Relaxed surfaces of Ca2BeZn3P4 (P21/m)

Miller indices refer to the conventional cell with roughly a = 13.7 Å, b = 4.0 Å, c = 6.8 Å, beta = 90.0°. A slab's termination, or an adsorbate's site, needn't be the most stable one. Unless it was free, the lattice is the bulk crystal's, which may come from another functional.

A (001) slab (4 Be, 8 Ca, 16 P and 12 Zn atoms), relaxed in r2SCAN:
40
Lattice="3.9525 0 0 0 13.6644 0 0 0 26.8829" pbc="T T F"
Zn 2.964 2.754 7.761
Zn 0.988 6.273 7.753
Zn 2.964 9.782 7.816
Be 0.988 13.075 7.879
P 2.964 0.428 8.099
P 0.988 3.953 8.107
P 2.964 7.452 8.123
P 0.988 10.968 8.184
Ca 0.988 1.666 10.03
Ca 2.964 5.087 10.029
Ca 0.988 8.572 10.042
Ca 2.964 12.018 10.154
P 2.964 2.717 11.838
P 0.988 6.238 11.821
P 2.964 9.706 11.855
P 0.988 13.222 12.004
Zn 0.988 3.923 12.511
Zn 2.964 7.401 12.542
Be 2.964 0.582 12.614
Zn 0.988 10.888 12.568
Zn 2.964 2.788 14.315
Zn 0.988 6.275 14.341
Be 0.988 13.093 14.269
Zn 2.964 9.753 14.372
P 2.964 0.454 14.879
P 0.988 3.969 15.028
P 0.988 10.959 15.045
P 2.964 7.438 15.062
Ca 0.988 1.658 16.729
Ca 2.964 5.104 16.841
Ca 0.988 8.589 16.853
Ca 2.964 12.01 16.853
P 2.964 2.708 18.698
P 0.988 6.224 18.76
P 2.964 9.722 18.776
P 0.988 13.248 18.784
Be 2.964 0.6 19.004
Zn 0.988 3.893 19.067
Zn 2.964 7.403 19.13
Zn 0.988 10.921 19.121

A (301) slab (6 Be, 12 Ca, 24 P and 18 Zn atoms), relaxed in r2SCAN with the first 22 atoms held:
60
Lattice="3.9525 0 0 0 24.4603 0 0 0 26.374" pbc="T T F"
Be 2.964 0.405 11.286
Zn 0.988 10.62 11.311
P 0.988 19.452 11.588
Ca 2.964 21.559 11.739
P 0.988 23.782 11.786
Zn 0.988 7.784 12.24
Zn 2.964 18.217 12.212
P 2.964 2.219 12.667
Ca 0.988 4.442 12.713
P 2.964 6.549 12.864
Zn 2.964 15.381 13.141
Be 0.988 1.136 13.166
P 0.988 9.895 13.609
Ca 2.964 12.02 13.676
P 0.988 14.134 13.711
Zn 0.988 22.963 14.039
Zn 2.964 8.646 14.19
P 2.964 17.474 14.518
Ca 0.988 19.588 14.553
P 2.964 21.713 14.62
Be 2.964 6.012 15.063
Zn 0.988 16.227 15.088
P 0.988 13.928 7.821
Ca 2.964 16.02 7.904
P 0.988 18.254 8.012
Be 2.964 19.255 8.105
Zn 2.964 12.954 8.463
Zn 0.988 2.111 8.913
P 2.964 21.18 8.874
Ca 0.988 23.295 8.928
P 2.964 0.909 9.057
Be 0.988 20.09 9.442
P 0.988 4.297 9.74
Zn 2.964 9.613 9.743
Ca 2.964 6.329 9.897
P 0.988 8.416 9.851
Zn 0.988 17.368 10.258
Zn 2.964 3.122 10.482
P 2.964 11.795 10.624
Ca 0.988 14.036 10.746
P 2.964 16.124 10.845
P 0.988 0.573 15.372
Ca 2.964 2.631 15.543
P 0.988 4.948 15.589
Zn 0.988 13.296 15.944
Zn 2.964 23.802 16.048
Be 0.988 6.865 16.399
P 2.964 7.849 16.479
Ca 0.988 10.055 16.521
P 2.964 12.118 16.674
Zn 2.964 20.876 16.847
Ca 2.964 17.651 17.441
Zn 2.964 14.316 17.509
P 0.988 15.528 17.451
P 0.988 19.719 17.577
Zn 0.988 3.846 17.774
Ca 0.988 0.795 18.39
P 2.964 2.883 18.438
Zn 0.988 21.908 18.413
P 2.964 23.124 18.385

A (101) slab (4 Be, 8 Ca, 16 P and 12 Zn atoms), relaxed in r2SCAN:
40
Lattice="3.9525 0 0 0 15.2485 0 0 0 28.0495" pbc="T T F"
P 0.988 15.035 7.638
Zn 2.964 13.804 7.727
Ca 2.964 1.506 8.651
P 2.964 11.784 8.99
Zn 0.988 10.6 9.149
P 0.988 3.476 9.923
Ca 0.988 13.674 10.185
Be 2.964 4.247 10.456
P 0.988 8.654 10.488
Zn 2.964 7.486 10.666
P 2.964 0.27 11.35
Zn 0.988 1.588 11.438
Ca 2.964 10.578 11.718
Be 0.988 4.325 12.053
P 2.964 5.564 12.106
P 0.988 12.369 12.836
Zn 2.964 13.736 12.965
Ca 0.988 7.5 13.225
Zn 2.964 1.392 13.567
P 0.988 2.797 13.682
P 2.964 9.203 14.367
Zn 0.988 10.609 14.483
Ca 2.964 4.5 14.824
Zn 0.988 13.514 15.085
P 2.964 14.88 15.213
P 0.988 6.437 15.943
Be 2.964 7.676 15.997
Ca 0.988 1.423 16.332
Zn 2.964 10.412 16.612
P 0.988 11.731 16.699
Zn 0.988 4.515 17.383
P 2.964 3.347 17.561
Be 0.988 7.754 17.593
Ca 2.964 13.575 17.865
P 2.964 8.525 18.127
Zn 2.964 1.4 18.9
P 0.988 0.217 19.059
Ca 0.988 10.495 19.398
Zn 0.988 13.446 20.323
P 2.964 12.215 20.412

A (201) slab (6 Be, 12 Ca, 24 P and 18 Zn atoms), relaxed in r2SCAN:
60
Lattice="3.9525 0 0 0 19.2279 0 0 0 28.1488" pbc="T T F"
P 0.988 1.651 7.533
P 0.988 10.972 7.577
Zn 2.964 0.555 7.975
Ca 2.964 3.647 8.006
Ca 2.964 12.98 7.98
Zn 2.964 9.895 8.065
P 0.988 15.099 8.398
P 0.988 5.833 8.57
Zn 2.964 16.274 8.56
Be 2.964 6.751 8.842
P 2.964 18.258 9.859
P 2.964 8.468 10.03
Zn 0.988 16.979 10.324
Ca 0.988 1.186 10.419
Be 0.988 7.311 10.358
Ca 0.988 10.673 10.47
Zn 0.988 4.555 10.625
Zn 0.988 13.996 10.575
P 2.964 3.246 10.935
P 2.964 12.689 11.007
P 0.988 6.351 12.375
P 0.988 15.797 12.387
Zn 2.964 5.011 12.716
Zn 2.964 14.449 12.712
Ca 2.964 8.394 12.926
Ca 2.964 17.873 12.872
Zn 2.964 2.065 13.03
Be 2.964 11.721 13.071
P 0.988 0.72 13.318
P 0.988 10.559 13.364
P 2.964 3.831 14.831
P 2.964 13.221 14.784
Zn 0.988 2.487 15.118
Be 0.988 12.058 15.078
Ca 0.988 15.386 15.223
Ca 0.988 5.907 15.276
Zn 0.988 9.331 15.436
Zn 0.988 18.769 15.433
P 2.964 7.982 15.761
P 2.964 17.428 15.773
P 0.988 11.091 17.141
P 0.988 1.305 17.214
Zn 2.964 19.224 17.524
Zn 2.964 9.784 17.574
Ca 2.964 3.366 17.729
Ca 2.964 13.106 17.678
Zn 2.964 6.801 17.824
Be 2.964 16.469 17.791
P 0.988 15.312 18.118
P 0.988 5.522 18.29
Be 0.988 17.029 19.307
Zn 0.988 7.505 19.588
P 2.964 17.947 19.578
P 2.964 8.68 19.751
Ca 0.988 0.904 20.142
Zn 0.988 13.885 20.083
Zn 0.988 3.997 20.174
Ca 0.988 10.8 20.169
P 2.964 2.901 20.616
P 2.964 12.808 20.572

A (001) slab with CO added as an adsorbate (8 Be, 1 C, 16 Ca, 1 O, 32 P and 24 Zn atoms), relaxed in r2SCAN with the first 56 atoms held:
82
Lattice="7.905 0 0 0 13.6644 0 0 0 26.8829" pbc="T T F"
Zn 2.964 2.754 6.511
Zn 6.917 2.754 6.511
Zn 0.988 6.273 6.503
Zn 4.941 6.273 6.503
Zn 2.964 9.782 6.566
Zn 6.917 9.782 6.566
Be 0.988 13.075 6.629
Be 4.941 13.075 6.629
P 2.964 0.428 6.849
P 6.917 0.428 6.849
P 0.988 3.953 6.857
P 4.941 3.953 6.857
P 2.964 7.452 6.873
P 6.917 7.452 6.873
P 0.988 10.968 6.934
P 4.941 10.968 6.934
Ca 0.988 1.666 8.78
Ca 4.941 1.666 8.78
Ca 2.964 5.087 8.779
Ca 6.917 5.087 8.779
Ca 0.988 8.572 8.792
Ca 4.941 8.572 8.792
Ca 2.964 12.018 8.904
Ca 6.917 12.018 8.904
P 2.964 2.717 10.588
P 6.917 2.717 10.588
P 0.988 6.238 10.571
P 4.941 6.238 10.571
P 2.964 9.706 10.605
P 6.917 9.706 10.605
P 0.988 13.222 10.754
P 4.941 13.222 10.754
Zn 0.988 3.923 11.261
Zn 4.941 3.923 11.261
Zn 2.964 7.401 11.292
Zn 6.917 7.401 11.292
Zn 0.988 10.888 11.318
Zn 4.941 10.888 11.318
Be 2.964 0.582 11.364
Be 6.917 0.582 11.364
Be 0.988 13.093 13.019
Be 4.941 13.093 13.019
Zn 2.964 2.788 13.065
Zn 6.917 2.788 13.065
Zn 0.988 6.275 13.091
Zn 4.941 6.275 13.091
Zn 2.964 9.753 13.122
Zn 6.917 9.753 13.122
P 2.964 0.454 13.629
P 6.917 0.454 13.629
P 0.988 3.969 13.778
P 4.941 3.969 13.778
P 2.964 7.438 13.812
P 6.917 7.438 13.812
P 0.988 10.959 13.795
P 4.941 10.959 13.795
Ca 1.001 1.654 15.499
Ca 4.927 1.653 15.499
Ca 2.964 5.107 15.578
Ca 6.917 5.101 15.584
Ca 0.99 8.592 15.597
Ca 4.939 8.591 15.597
Ca 2.965 12.032 15.627
Ca 6.918 12.004 15.581
P 2.964 2.743 17.404
P 6.917 2.708 17.473
P 0.989 6.23 17.509
P 4.94 6.23 17.509
P 2.965 9.728 17.539
P 6.918 9.711 17.522
P 0.951 13.225 17.508
P 4.979 13.223 17.501
Be 6.917 0.589 17.755
Zn 0.984 3.907 17.82
Zn 4.944 3.907 17.819
Be 2.96 0.609 17.919
Zn 2.965 7.407 17.877
Zn 6.917 7.399 17.872
Zn 0.978 10.908 17.873
Zn 4.952 10.908 17.872
C 2.975 0.612 19.653
O 2.977 0.627 20.784

A (001) slab with CO added as an adsorbate (8 Be, 1 C, 16 Ca, 1 O, 32 P and 24 Zn atoms), relaxed in r2SCAN with the first 56 atoms held:
82
Lattice="7.905 0 0 0 13.6644 0 0 0 26.8829" pbc="T T F"
Zn 2.964 2.754 6.511
Zn 6.917 2.754 6.511
Zn 0.988 6.273 6.503
Zn 4.941 6.273 6.503
Zn 2.964 9.782 6.566
Zn 6.917 9.782 6.566
Be 0.988 13.075 6.629
Be 4.941 13.075 6.629
P 2.964 0.428 6.849
P 6.917 0.428 6.849
P 0.988 3.953 6.857
P 4.941 3.953 6.857
P 2.964 7.452 6.873
P 6.917 7.452 6.873
P 0.988 10.968 6.934
P 4.941 10.968 6.934
Ca 0.988 1.666 8.78
Ca 4.941 1.666 8.78
Ca 2.964 5.087 8.779
Ca 6.917 5.087 8.779
Ca 0.988 8.572 8.792
Ca 4.941 8.572 8.792
Ca 2.964 12.018 8.904
Ca 6.917 12.018 8.904
P 2.964 2.717 10.588
P 6.917 2.717 10.588
P 0.988 6.238 10.571
P 4.941 6.238 10.571
P 2.964 9.706 10.605
P 6.917 9.706 10.605
P 0.988 13.222 10.754
P 4.941 13.222 10.754
Zn 0.988 3.923 11.261
Zn 4.941 3.923 11.261
Zn 2.964 7.401 11.292
Zn 6.917 7.401 11.292
Zn 0.988 10.888 11.318
Zn 4.941 10.888 11.318
Be 2.964 0.582 11.364
Be 6.917 0.582 11.364
Be 0.988 13.093 13.019
Be 4.941 13.093 13.019
Zn 2.964 2.788 13.065
Zn 6.917 2.788 13.065
Zn 0.988 6.275 13.091
Zn 4.941 6.275 13.091
Zn 2.964 9.753 13.122
Zn 6.917 9.753 13.122
P 2.964 0.454 13.629
P 6.917 0.454 13.629
P 0.988 3.969 13.778
P 4.941 3.969 13.778
P 2.964 7.438 13.812
P 6.917 7.438 13.812
P 0.988 10.959 13.795
P 4.941 10.959 13.795
Ca 0.989 1.681 15.498
Ca 4.941 1.657 15.462
Ca 2.947 5.091 15.608
Ca 6.935 5.092 15.608
Ca 0.988 8.589 15.595
Ca 4.941 8.587 15.598
Ca 2.963 12.012 15.599
Ca 6.918 12.012 15.599
P 2.972 2.705 17.418
P 6.911 2.705 17.427
P 0.988 6.242 17.481
P 4.941 6.223 17.535
P 2.965 9.727 17.527
P 6.917 9.727 17.527
P 4.941 13.248 17.534
P 0.989 13.251 17.546
Be 2.971 0.601 17.746
Be 6.911 0.6 17.748
Zn 4.941 3.888 17.809
Zn 2.964 7.411 17.874
Zn 6.918 7.411 17.875
Zn 0.989 10.924 17.867
Zn 4.941 10.924 17.863
Zn 0.987 3.895 17.984
C 0.987 3.78 20.065
O 0.971 3.648 21.184
